Relaxed surfaces of CsSbTi2O6 (P63)

Miller indices refer to the conventional cell with roughly a = 5.2 Å, c = 15.2 Å. A slab's termination, or an adsorbate's site, needn't be the most stable one. Unless it was free, the lattice is the bulk crystal's, which may come from another functional.

A (0001) slab (2 Cs, 12 O, 2 Sb and 4 Ti atoms), relaxed in r2SCAN with the first 5 atoms held:
20
Lattice="5.2186 0 0 -2.6093 4.5194 0 0 0 28.973" pbc="T T F"
Cs 2.609 1.506 13.159
Sb 0 3.013 15.814
O 3.486 0.021 16.681
O 0.884 1.491 16.681
O 3.458 3.008 16.681
Sb 2.609 1.506 8.357
O 1.742 0.004 9.299
O 4.344 1.506 9.299
O 1.742 3.009 9.299
Ti 0 0 10.482
Ti 0 3.013 10.483
O 0.451 1.506 11.46
O -1.53 3.376 11.46
O 1.079 4.157 11.46
Ti 0 0 17.88
Ti 2.609 1.506 17.882
O 1.542 0.339 18.851
O 4.154 1.166 18.851
O 2.132 3.014 18.851
Cs 0 3.013 20.585

A (11-20) slab (8 Cs, 48 O, 8 Sb and 16 Ti atoms), relaxed in r2SCAN with the first 30 atoms held:
80
Lattice="9.0389 0 0 0 15.2488 0 0 0 26.302" pbc="T T F"
O 7.534 4.556 11.328
Sb 3.013 1.528 11.846
Ti 0 3.629 11.846
Ti 6.026 3.635 11.846
Cs 3.013 6.497 11.846
Sb 6.026 9.153 11.846
Ti 0 11.253 11.846
Ti 3.013 11.259 11.846
Cs 6.026 14.121 11.846
O 1.505 12.18 12.364
O 1.491 2.395 12.731
O 4.54 2.395 12.723
O 7.528 2.395 12.695
O 4.216 12.18 12.893
O 7.838 12.18 12.891
O 0.304 4.556 13.409
O 5.72 4.556 13.411
O 3.029 10.019 13.571
O 6.031 10.019 13.607
O 9.018 10.019 13.579
O 3.015 4.556 13.938
Sb 7.532 1.528 14.456
Ti 1.506 3.635 14.456
Ti 4.519 3.629 14.456
Cs 7.532 6.497 14.456
Sb 1.506 9.153 14.456
Ti 4.519 11.253 14.456
Ti 7.532 11.259 14.456
Cs 1.506 14.121 14.456
O 6.024 12.18 14.974
O 6.006 3.738 8.196
O 8.959 3.816 8.241
O 3.089 10.131 8.401
O 8.935 10.072 8.405
O 2.992 4.201 8.473
Sb 7.511 2.454 8.824
O 6.023 11.822 8.841
Cs 7.271 6.398 8.897
Cs 1.506 13.68 9.075
Sb 1.514 9.206 9.158
Ti 1.418 3.611 9.314
Ti 4.539 3.576 9.313
O 6.031 9.435 9.404
Ti 4.577 10.747 9.362
Ti 7.471 10.753 9.363
O 3.001 2.395 10.098
O 8.504 12.076 10.25
O 0.089 2.363 10.282
O 5.963 2.356 10.298
O 3.567 12.081 10.26
O 1.16 4.68 10.714
O 4.863 4.671 10.687
O 1.509 10.072 10.922
O 4.36 9.947 11.15
O 7.677 9.968 11.154
O 5.882 2.343 15.148
O 0.16 2.322 15.152
O 3.011 2.447 15.38
O 3.359 12.305 15.588
O 8.695 12.296 15.615
O 0.952 4.457 16.042
O 4.431 9.988 16.02
O 7.595 9.981 16.004
O 5.055 4.452 16.052
O 1.519 10.019 16.204
O 7.528 1.811 16.898
Ti 6.087 3.128 16.939
Ti 8.981 3.122 16.94
Ti 3.101 11.236 16.988
Ti 9.019 11.2 16.989
Sb 3.005 1.582 17.144
Cs 3.014 6.056 17.227
Cs 6.288 14.022 17.405
O 7.536 4.197 17.461
Sb 6.047 10.079 17.478
O 1.528 11.825 17.829
O 4.623 2.448 17.897
O 1.43 2.506 17.901
O 4.6 11.44 18.061
O 7.552 11.362 18.106

A (11-22) slab (10 Cs, 60 O, 10 Sb and 20 Ti atoms), relaxed in r2SCAN with the first 36 atoms held:
100
Lattice="9.0389 0 0 0 16.117 0 0 0 28.782" pbc="T T F"
O 0.021 15.564 12.324
O 3.008 15.573 12.298
O 6.01 15.562 12.332
O 1.505 9.667 12.685
Cs 7.532 3.612 12.824
Cs 6.026 11.671 12.824
O 3.029 7.231 13.127
O 9.018 7.228 13.135
O 6.031 7.22 13.161
O 4.216 9.495 13.186
O 7.838 9.496 13.183
O 1.201 1.269 13.676
O 4.823 1.27 13.673
Sb 1.506 6.125 13.684
Sb 3.013 14.183 13.684
O 7.534 1.099 14.174
Ti 0 0.054 14.364
Ti 6.026 0.06 14.366
Ti 4.519 8.113 14.364
Ti 7.532 8.118 14.366
O 1.491 14.717 14.801
O 4.54 14.719 14.793
O 7.528 14.728 14.767
O 6.024 8.822 15.154
Cs 3.013 2.767 15.292
Cs 1.506 10.826 15.292
O 1.511 6.375 15.63
O 4.499 6.384 15.604
O 7.548 6.386 15.596
O 3.318 8.652 15.652
O 8.735 8.651 15.655
O 0.304 0.425 16.142
O 5.72 0.424 16.145
Sb 6.026 5.28 16.152
Sb 7.532 13.339 16.152
O 3.015 0.254 16.643
O 3.053 8.735 8.29
O 8.956 8.759 8.287
O 4.545 1.91 8.387
O 1.581 1.959 8.448
Sb 3.039 0.501 8.633
O 7.559 2.285 8.779
Sb 1.47 7.643 8.785
O 6.007 10.154 9.042
O 6.011 7.713 9.169
Cs 1.511 11.57 9.178
Ti 0.076 1.48 9.437
Ti 6.016 1.464 9.427
Ti 4.555 9.022 9.382
Ti 7.458 9.038 9.388
Cs 3.181 4.163 9.738
O 7.543 0.101 9.866
O 1.438 0.038 10.04
O 4.579 0.048 10.048
O 3.625 10.133 10.592
O 8.415 10.148 10.591
O 1.49 8.117 10.683
O 4.316 7.777 10.88
O 7.691 7.81 10.893
O 5.696 2.154 11.049
O 0.341 2.148 11.068
Sb 6.017 6.738 11.176
Sb 7.541 14.876 11.283
O 3.015 1.883 11.567
Ti 1.52 0.821 11.849
Ti 4.511 0.835 11.84
Ti 3.023 8.951 11.903
Ti 9.018 8.959 11.892
Ti 0.024 7.208 16.793
Ti 3.003 7.224 16.803
Ti 1.485 15.38 16.836
Ti 4.542 15.379 16.835
O 0.117 13.888 17.115
O 5.915 13.9 17.121
O 3.007 13.928 17.384
O 1.508 7.864 17.691
Cs 6.11 10.022 17.752
O 3.097 5.512 17.872
O 8.958 5.505 17.877
Cs 7.555 1.583 18.11
O 6.033 5.516 18.094
O 7.901 7.849 18.259
O 4.176 7.856 18.252
O 0.929 15.624 18.626
O 5.088 15.633 18.631
O 7.526 12.82 18.707
Sb 3.007 12.562 18.758
Ti 6.092 14.08 19.055
Ti 8.967 14.062 19.052
Ti 4.478 6.39 19.2
Ti 7.587 6.383 19.2
Sb 1.516 5.126 19.261
O 1.437 13.194 19.805
O 4.588 13.189 19.787
O 7.535 14.989 19.851
O 6.031 6.696 20.212
O 0.039 6.166 20.299
O 2.98 6.178 20.294
Cs 1.467 8.762 20.403
Cs 2.998 16.051 20.508

A (11-23) slab (10 Cs, 60 O, 10 Sb and 20 Ti atoms), relaxed in r2SCAN with the first 40 atoms held:
100
Lattice="9.0389 0 0 4.5194 17.1406 0 0 0 29.1401" pbc="T T F"
Ti 3.013 10.017 12.634
Ti 9.039 10.011 12.631
Cs 7.532 4.588 12.78
Sb 7.532 16.117 12.833
O 1.201 2.147 13.286
O 4.823 2.148 13.284
O 10.544 10.599 13.516
O 3.029 8.125 13.602
O 6.031 8.109 13.634
O 9.018 8.122 13.609
Ti 9.039 0.845 13.792
Ti 6.026 0.85 13.795
O 7.534 1.906 13.754
Cs 6.026 12.563 13.941
Sb 10.545 6.951 13.993
O 4.216 10.358 13.986
O 7.838 10.359 13.984
O 6.01 16.484 14.015
O 9.059 16.488 14.008
O 12.047 16.5 13.983
Ti 4.519 8.82 14.953
Ti 7.532 8.825 14.955
Cs 3.013 3.397 15.102
Sb 12.052 14.925 15.154
O 0.304 0.956 15.605
O 5.72 0.955 15.608
O 6.024 9.408 15.837
O 4.499 6.93 15.931
O 7.548 6.934 15.924
O 10.55 6.918 15.955
O 3.015 0.715 16.076
Ti 6.026 16.799 16.116
Ti 9.039 16.794 16.113
Sb 6.026 5.759 16.315
O 3.318 9.168 16.305
O 8.735 9.166 16.307
Cs 10.545 11.371 16.262
O 4.54 15.296 16.329
O 7.528 15.309 16.305
O 10.529 15.292 16.336
O 1.581 3.335 8.149
O 4.557 3.28 8.078
Sb 3.038 1.856 8.216
O 7.563 3.626 8.493
O 3.053 10.257 9.032
O 8.966 10.267 9.032
Ti 6.029 2.753 9.082
Ti 9.114 2.776 9.096
O 7.55 1.355 9.401
Sb 10.52 9.095 9.384
Cs 3.212 5.418 9.549
O 1.445 1.306 9.59
O 4.582 1.298 9.591
O 6.008 9.144 9.748
O 6.014 11.576 9.989
Cs 10.526 12.904 10.113
Ti 4.558 10.413 10.151
Ti 7.464 10.413 10.16
Sb 12.062 17.009 10.676
O 5.713 3.327 10.754
O 9.365 3.321 10.781
O 3.021 3.04 11.246
O 10.534 9.33 11.328
Ti 1.527 1.952 11.437
Ti 4.516 1.961 11.429
O 4.328 8.998 11.473
O 7.684 9.007 11.485
O 3.602 11.358 11.493
O 8.436 11.354 11.494
Sb 6.01 7.902 11.605
O 6.046 0.488 11.787
O 9.035 0.477 11.792
O 3.018 0.603 11.814
Ti 2.984 7.58 17.224
Ti 9.051 7.582 17.227
Cs 7.553 1.831 17.646
Sb 7.538 13.85 17.642
O 5.528 16.821 17.932
O 9.539 16.829 17.932
O 12.05 14.012 17.982
O 3.08 5.742 18.051
O 8.94 5.75 18.061
O 10.538 8.098 18.208
Ti 4.437 15.256 18.238
Ti 10.629 15.275 18.245
O 6.024 5.734 18.273
Cs 5.933 10.216 18.489
O 4.146 8.006 18.778
O 7.875 8.026 18.765
O 6 14.3 18.8
O 9.067 14.317 18.802
O 12.058 16.216 19.047
Sb 1.496 5.162 19.366
Ti 4.467 6.416 19.489
Ti 7.572 6.439 19.491
Cs 3.005 0.058 19.839
O 2.975 6.037 20.546
O 9.072 6.069 20.545
O 6.016 6.595 20.541
Cs 10.56 8.551 21.01
